Relaxed point defects in ZnAl5Zr8 (Cmmm)

Each is one defect in a periodic cell, named by the atoms that it adds and removes. Nearby atoms may have rearranged, and its site needn't be the most stable one. Unless it was free, the lattice is the bulk crystal's, which may come from another functional.

One Zr vacancy (Al20Zn4Zr31, net moment 1.5 μB), relaxed in r2SCAN:
55
Lattice="-5.4288 9.3688 0 0 -18.7376 0 10.8576 -9.3688 10.7621" pbc="T T T"
Zn -2.718 -9.369 0.013
Al -4.077 -7.051 0.031
Al -1.352 -2.318 0.031
Zn -2.71 0 0.013
Al -1.352 2.318 0.031
Al -4.077 7.051 0.031
Zr 0 -9.369 1.366
Zr -2.714 -4.684 1.373
Zr -2.714 4.684 1.373
Zr 0 0 1.749
Zr 0 -15.586 2.696
Zr 0 -12.484 2.685
Zr -2.688 -10.944 2.694
Zr 2.688 -10.944 2.694
Zr -2.688 -7.794 2.694
Zr 2.688 -7.794 2.694
Zr 0 -6.253 2.685
Zr 0 -3.151 2.696
Zr 2.714 -14.053 3.985
Zr 0 -9.369 3.988
Zr 2.714 -4.684 3.985
Al 5.429 -23.415 5.386
Al 2.747 -18.738 5.363
Al 1.376 -16.368 5.36
Al 4.077 -16.392 5.388
Al 5.429 -14.061 5.386
Al 1.352 -11.714 5.388
Al 4.053 -11.739 5.36
Al 2.681 -9.369 5.363
Al 1.352 -7.024 5.388
Al 4.053 -6.999 5.36
Al 1.376 -2.37 5.36
Al 4.077 -2.345 5.388
Zr 5.429 -9.369 6.394
Zr 5.429 -18.738 6.811
Zr 2.714 -14.053 6.806
Zr 2.714 -4.684 6.806
Zr 5.429 -12.458 8.041
Zr 5.429 -6.28 8.041
Zr 5.429 -15.631 8.101
Zr 2.726 -10.912 8.053
Zr 2.726 -7.825 8.053
Zr 5.429 -3.107 8.101
Zr 2.703 -1.544 8.053
Zr 2.703 1.544 8.053
Zr 5.429 -9.369 9.312
Zr 8.143 -23.422 9.378
Zr 8.143 -14.053 9.378
Zr 5.429 -18.738 9.478
Al 9.498 -21.071 10.747
Al 9.498 -16.405 10.747
Al 6.788 -11.702 10.747
Al 6.788 -7.036 10.747
Zn 5.429 -14.059 10.757
Zn 5.429 -4.678 10.757

One Zn vacancy (Al20Zn3Zr32), relaxed in r2SCAN:
55
Lattice="-5.4288 9.3688 0 0 -18.7376 0 10.8576 -9.3688 10.7621" pbc="T T T"
Al -1.368 -16.372 0
Zn 0 -14.053 0
Al -1.343 -11.704 0
Al -4.086 -7.033 0
Al -1.343 -7.033 0
Zn 0 -4.684 0
Al -4.061 -2.365 0
Al -1.368 -2.365 0
Zn -2.714 0 0
Al -4.061 2.365 0
Al -4.086 7.033 0
Zr 0.058 -9.369 1.386
Zr -2.714 -4.71 1.383
Zr -0.058 0 1.386
Zr -2.714 4.71 1.383
Zr 2.714 -20.326 2.696
Zr 2.714 -17.149 2.696
Zr 0.007 -15.628 2.677
Zr -0.007 -12.478 2.677
Zr -0.007 -6.259 2.677
Zr 0.007 -3.11 2.677
Zr -2.714 -1.566 2.679
Zr -2.714 1.566 2.679
Zr 2.714 -14.061 3.974
Zr 0.004 -9.369 3.972
Zr 2.714 -4.677 3.974
Zr -0.004 0 3.972
Al 4.071 -16.398 5.384
Al 5.429 -14.053 5.381
Al 1.358 -11.709 5.378
Al 4.071 -11.709 5.378
Al 2.714 -9.369 5.383
Al 1.358 -7.029 5.378
Al 4.071 -7.029 5.378
Al 5.429 -4.684 5.381
Al 1.358 -2.34 5.384
Al 4.071 -2.34 5.384
Al 2.714 0 5.379
Al 1.358 2.34 5.384
Zr 5.425 -18.738 6.79
Zr 2.714 -14.046 6.788
Zr 5.433 -9.369 6.79
Zr 2.714 -4.692 6.788
Zr 5.436 -15.628 8.085
Zr 5.422 -12.478 8.085
Zr 2.714 -10.957 8.066
Zr 8.143 -10.935 8.084
Zr 2.714 -7.78 8.066
Zr 8.143 -7.802 8.084
Zr 5.422 -6.259 8.085
Zr 5.436 -3.11 8.085
Zr 8.143 -23.396 9.379
Zr 5.371 -18.738 9.376
Zr 8.143 -14.079 9.379
Zr 5.487 -9.369 9.376

One Al vacancy (Al19Zn4Zr32), relaxed in r2SCAN:
55
Lattice="-5.4288 9.3688 0 0 -18.7376 0 10.8576 -9.3688 10.7621" pbc="T T T"
Zn 0 -14.053 0
Zn 0 -4.684 0
Al -4.071 -2.339 0.004
Al -1.358 -2.339 0.004
Zn -2.714 0 0.01
Al -4.071 2.339 0.004
Al -1.358 2.339 0.004
Zr 0.003 -9.369 1.39
Zr -2.714 -4.694 1.389
Zr -0.003 0 1.39
Zr -2.714 4.694 1.389
Zr 0.007 -15.625 2.688
Zr -0.007 -12.481 2.688
Zr -2.714 -10.946 2.663
Zr -2.714 -7.792 2.663
Zr -0.007 -6.257 2.688
Zr 0.007 -3.112 2.688
Zr -2.714 -1.56 2.687
Zr -2.714 1.56 2.687
Zr 2.714 -14.084 3.985
Zr 0.055 -9.369 3.982
Zr 2.714 -4.653 3.985
Zr -0.055 0 3.982
Al 4.065 -21.027 5.381
Al 4.065 -16.448 5.381
Al 5.429 -14.053 5.381
Al 1.364 -11.73 5.381
Al 4.065 -11.73 5.381
Al 2.714 -9.369 5.381
Al 1.364 -7.007 5.381
Al 4.065 -7.007 5.381
Al 5.429 -4.684 5.381
Al 1.363 -2.289 5.381
Al 1.363 2.289 5.381
Zr 5.484 -18.738 6.78
Zr 2.714 -14.084 6.777
Zr 5.373 -9.369 6.78
Zr 2.714 -4.653 6.777
Zr 8.143 -20.298 8.075
Zr 8.143 -17.177 8.075
Zr 5.421 -15.625 8.075
Zr 5.436 -12.481 8.075
Zr 8.143 -10.946 8.099
Zr 8.143 -7.792 8.099
Zr 5.436 -6.257 8.075
Zr 5.421 -3.112 8.075
Zr 8.143 -23.432 9.373
Zr 5.432 -18.738 9.372
Zr 8.143 -14.043 9.373
Zr 5.426 -9.369 9.372
Al 6.787 -21.077 10.758
Al 9.499 -21.077 10.758
Zn 8.143 -18.738 10.752
Al 6.787 -16.399 10.758
Al 9.499 -16.399 10.758
